Ca2CuO2I (R-3m)

This crystal was derived from Ca2CuO2Cl (R-3m; itself a constructed crystal) by replacing Cl by I.

The geometry is from r2SCAN (VASP, 520 eV cutoff) under symmetry constraints. Single-point runs followed with the hybrid HSE06 (VASP).

Computing times, on virtual CPUs of a shared Intel Xeon server
Method | k-points | One run
r2SCAN (VASP) | 8×8×8 | 5.7 min on 2 CPUs
TPSS (VASP) | 8×8×8 | 15 min on 1 CPU
MGGAC (VASP) | 8×8×8 | 13 min on 1 CPU
M06 (VASP) | 4×4×4 | 9.2 min on 8 CPUs
HSE06 (VASP) | 4×4×4 | 5.6 min on 8 CPUs
One run is the wall time to compute the 6-atom cell from scratch, at fixed geometry with those k-points, plus any analysis of its bands, orbitals and charges, which differs between methods.

Spin-orbit coupling is left out of the properties listed below, though the crystal holds I. The formation energy's elemental references include the I2 molecule. For the thermal conductivity, force constants were fitted to randomly displaced supercells, with k-meshes of their own, for the phonons' Boltzmann equation with three-phonon, four-phonon and isotope scattering. The crystal is perfect, ordered and at its 0 K volume, and conduction and scattering by electrons are left out. With r2SCAN or PBEsol, half of about 90 measured crystals came within a fifth and nine in ten within a factor of 2, not counting the softest and most anharmonic, for which no value is given. Where no program gave Born charges under r2SCAN, PBEsol's were used, which in eleven tests changed a value by up to 4%. A learned potential lacks long-range dipole forces, and is typically 10 to 25% from DFT.

data_Ca2CuO2I
_symmetry_space_group_name_H-M 'R-3m'
_symmetry_Int_Tables_number 166
_cell_length_a 3.861
_cell_length_b 3.861
_cell_length_c 28.937
_cell_angle_alpha 90
_cell_angle_beta 90
_cell_angle_gamma 120
loop_
_atom_site_label
_atom_site_fract_x
_atom_site_fract_y
_atom_site_fract_z
O1 0 0 0.0624
I1 0 0 0.5
Ca1 0 0 0.2509
Cu1 0 0 0

At 0 K, r2SCAN finds no imaginary vibration at the zone centre.

Band gap (eV): r2SCAN gives 2.92, HSE06 gives 3.64
Formation energy (eV/atom): r2SCAN gives −2.206
Volume per atom (Å³): r2SCAN gives 20.75
Mean lattice thermal conductivity at 300 K (W/(m K)): r2SCAN gives 5.47

In r2SCAN the gap is indirect; the conduction edge is mainly Ca d and Cu p. Local-orbital LDA+U in the program SIESTA disagrees on the volume per atom, giving 19.28 Å³. The machine-learned potential PET-OMAD-S+D3(BJ) disagrees on the volume per atom, giving 19.29 Å³.